Relaxed surfaces of Sr2Pd4As3 (I-4m2)

Miller indices refer to the conventional cell with roughly a = 4.4 Å, c = 20.2 Å. A slab's termination, or an adsorbate's site, needn't be the most stable one. Unless it was free, the lattice is the bulk crystal's, which may come from another functional.

A (001) slab (12 As, 16 Pd and 8 Sr atoms), relaxed in r2SCAN with the first 20 atoms held:
36
Lattice="6.1133 0 0 0 6.1133 0 0 0 35.4589" pbc="T T F"
Sr 3.057 0 12.585
Sr 0 3.057 12.585
As 0 0 13.71
As 3.057 3.057 13.71
Pd 1.528 1.528 15.149
Pd 4.585 4.585 15.149
Pd 4.585 1.528 15.166
Pd 1.528 4.585 15.166
As 0 0 16.604
As 3.057 3.057 16.604
Sr 3.057 0 17.729
Sr 0 3.057 17.729
Pd 0 0 19.078
Pd 3.057 3.057 19.078
As 4.585 1.528 20.172
As 1.528 4.585 20.172
Pd 3.057 0 21.266
Pd 0 3.057 21.266
Sr 0 0 22.614
Sr 3.057 3.057 22.614
Sr 1.529 4.585 8.876
Pd 3.659 0.6 9.469
Pd 5.514 2.455 9.469
As 1.529 1.527 10.039
As 4.586 4.584 10.039
Pd 6.044 0.069 11.193
Pd 3.126 2.987 11.192
As 3.056 0 23.757
As 0 3.057 23.757
Pd 4.605 1.509 25.148
Pd 1.509 4.604 25.15
Pd 1.508 1.507 25.155
Pd 4.606 4.605 25.155
As 3.057 0 26.604
As 0 3.057 26.604
Sr 3.057 3.056 27.407

A (001) slab (12 As, 16 Pd and 8 Sr atoms), relaxed in r2SCAN with the first 18 atoms held:
36
Lattice="4.3228 0 0 0 8.6455 0 0 0 34.1105" pbc="T T F"
As 2.161 2.161 12.361
As 2.161 6.484 12.361
Pd 2.161 0 13.8
Pd 0 2.161 13.817
Pd 2.161 4.323 13.8
Pd 0 6.484 13.817
As 2.161 2.161 15.256
As 2.161 6.484 15.256
Sr 0 0 16.381
Sr 0 4.323 16.381
Pd 2.161 2.161 17.729
Pd 2.161 6.484 17.729
As 0 2.161 18.823
As 0 6.484 18.823
Pd 0 0 19.917
Pd 0 4.323 19.917
Sr 2.161 2.161 21.266
Sr 2.161 6.484 21.266
Pd 0 0.844 8.39
Pd 0 3.479 8.39
As 2.161 4.409 8.737
As 2.161 8.559 8.737
Pd 2.161 2.161 9.763
Pd 2.161 6.484 9.9
Sr 0 0.009 11.304
Sr 0 4.314 11.304
As 0 0 22.406
As 0 4.323 22.406
Pd 2.161 -0.001 23.83
Pd 0 2.161 23.833
Pd 2.161 4.323 23.83
Pd 0 6.484 23.834
As 0 0 25.415
As 0 4.323 25.415
Sr 2.161 2.161 26.11
Sr 2.161 6.484 26.111

A (114) slab (12 As, 16 Pd and 8 Sr atoms), relaxed in r2SCAN:
36
Lattice="6.1133 0 0 3.0567 11.7457 0 0 0 24.7014" pbc="T T F"
Pd 6.246 5.402 7.812
As 3.028 11.238 8.054
As 1.502 3.5 8.244
Sr 3.048 0.606 8.414
Sr 3.048 6.456 8.412
Pd 7.671 9.423 8.721
Pd 4.536 9.49 8.765
Pd 6.099 1.734 8.952
As 6.074 7.466 8.99
Pd 3.042 3.642 10.128
As 6.129 9.841 10.697
As 4.621 1.906 10.888
Sr 6.112 4.753 10.868
Pd 4.59 7.787 11.121
Pd 7.619 7.777 11.102
Sr 3.062 10.812 11.249
As 3.046 5.727 11.528
Pd 3.06 0.25 11.869
Pd 6.118 1.951 12.832
As 3.046 8.221 13.173
Sr 3.063 3.135 13.452
Pd 4.59 6.159 13.582
Pd 7.619 6.17 13.601
As 1.564 0.295 13.814
Sr 6.112 9.193 13.834
As 6.13 4.106 14.004
Pd 3.042 10.304 14.574
Pd 3.045 0.464 15.748
As 6.075 6.48 15.712
Pd 4.538 4.456 15.936
Pd 1.56 4.524 15.98
Sr 6.106 1.595 16.288
Sr 3.048 7.489 16.289
As 7.617 10.445 16.459
As 3.028 2.707 16.645
Pd 6.244 8.545 16.888

A (116) slab (30 As, 40 Pd and 20 Sr atoms), relaxed in r2SCAN:
90
Lattice="6.1133 0 0 0 27.1793 0 0 0 26.6794" pbc="T T F"
As 4.66 4.629 7.717
Sr 6.027 7.699 8.357
Sr 6.039 21.468 8.501
As 6.099 12.407 8.812
As 6.039 26.017 8.792
As 2.999 8.469 9.015
As 2.969 22.061 9.032
Pd 1.509 10.549 9.139
Pd 4.582 10.523 9.099
Pd 1.467 24.172 9.144
Pd 4.506 24.152 9.111
Pd 3.977 2.902 9.233
Sr 3.046 13.399 9.291
Pd 4.063 16.408 9.277
Sr 2.965 26.992 9.273
Pd 0.081 4.6 9.5
As 1.577 16.331 9.582
Pd 0.019 18.187 9.635
As 1.585 2.741 9.747
Pd 5.953 1.001 9.971
Pd 6.054 14.531 10.06
Sr 3.053 5.619 10.472
Sr 2.982 19.173 10.465
As 3.074 10.489 11.115
Pd 4.559 8.441 11.174
Pd 1.498 8.467 11.19
Pd 1.451 22.09 11.239
Pd 4.492 22.099 11.233
As 2.995 24.121 11.152
As 0.027 6.346 11.251
As 6.004 19.986 11.263
Pd 2.913 15.997 11.668
Pd 2.963 2.401 11.767
Sr 0.023 11.404 11.821
Sr 6.063 24.999 11.85
As 4.604 0.629 12.005
As 4.578 14.209 12.044
Sr 6.011 16.997 12.517
Sr 6.047 3.424 12.559
Pd 3.066 12.378 12.73
Pd 2.988 26.056 12.691
Pd 4.571 6.334 13.328
As 6.033 8.488 13.268
Pd 1.425 19.951 13.334
Pd 4.482 19.97 13.345
As 6 22.112 13.295
As 2.976 4.253 13.411
Pd 1.515 6.408 13.352
As 2.944 17.808 13.384
Pd 0.01 0.363 13.95
Pd 6.045 13.864 13.989
Sr 2.99 9.317 14.121
Sr 2.954 22.924 14.162
As 1.521 25.711 14.636
As 1.548 12.113 14.675
Sr 3.007 14.922 14.83
Sr 3.08 1.337 14.858
Pd 6.02 10.34 14.912
Pd 5.969 23.924 15.012
As 3.083 6.396 15.429
Pd 1.435 17.822 15.446
Pd 4.507 17.831 15.441
As 2.947 19.934 15.416
Pd 1.502 4.3 15.506
Pd 4.555 4.275 15.489
As 6.052 15.8 15.527
As 0.017 2.252 15.564
Sr 6.11 7.123 16.207
Sr 6.038 20.748 16.215
Pd 2.997 25.39 16.619
Pd 2.896 11.741 16.708
As 4.642 10.001 16.933
Pd 3.076 21.734 17.045
As 4.634 23.59 17.097
Pd 3.137 8.141 17.179
Pd 0.92 9.839 17.446
Sr 6.022 12.929 17.407
Pd 1.006 23.513 17.403
Sr 6.103 26.522 17.388
Pd 4.566 2.192 17.54
Pd 4.524 15.749 17.535
Pd 1.526 2.218 17.581
Pd 1.45 15.769 17.568
As 6.026 17.859 17.647
As 6.055 4.273 17.665
As 3.042 0.334 17.867
As 2.982 13.903 17.887
Sr 2.982 18.453 18.179
Sr 2.97 5.043 18.323
As 1.603 8.113 18.963

A (118) slab (18 As, 24 Pd and 12 Sr atoms), relaxed in r2SCAN:
54
Lattice="6.1133 0 0 3.0567 15.8139 0 0 0 27.1321" pbc="T T F"
Sr 6.189 11.367 8.03
As 1.386 6.015 8.579
As 3.122 11.811 8.649
Pd 6.21 8.037 8.728
Pd 5.248 5.364 8.82
As 6.183 15.759 8.946
Pd 4.632 13.902 8.995
Pd 7.742 13.913 9.022
Sr 6.192 0.957 9.61
Sr 3.113 8.716 9.641
Pd 2.911 5.56 10.372
Pd 3.086 1.806 10.51
As 4.587 3.737 10.47
As 6.135 9.538 10.589
Pd 4.614 11.6 10.846
Pd 7.729 11.569 10.832
As 3.138 13.634 11.017
Sr 6.086 6.45 11.592
Sr 6.202 14.365 11.832
Pd 6.173 3.191 12.254
As 1.638 1.329 12.426
As 3.032 7.07 12.415
Pd 4.565 9.212 12.63
Pd 7.666 9.203 12.622
Pd 3.111 15.29 12.834
As 6.141 11.311 12.887
Sr 3.105 3.986 13.315
Sr 3.105 12.004 13.817
As 6.141 4.68 14.245
Pd 3.111 0.7 14.298
Pd 1.552 6.787 14.51
Pd 4.565 6.778 14.502
As 3.032 8.92 14.717
As 7.751 14.661 14.706
Pd 6.173 12.799 14.878
Sr 6.202 1.625 15.3
Sr 6.086 9.54 15.54
As 3.138 2.356 16.115
Pd 1.616 4.421 16.3
Pd 4.614 4.39 16.286
As 6.135 6.452 16.543
Pd 3.086 14.185 16.622
As 4.587 12.254 16.662
Pd 2.911 10.43 16.76
Sr 3.113 7.274 17.491
Sr 6.192 15.034 17.522
Pd 1.629 2.078 18.11
Pd 4.632 2.088 18.137
As 0.07 0.231 18.186
Pd 5.248 10.626 18.312
Pd 6.21 7.953 18.404
As 3.122 4.18 18.483
As 7.499 9.976 18.553
Sr 6.189 4.623 19.102
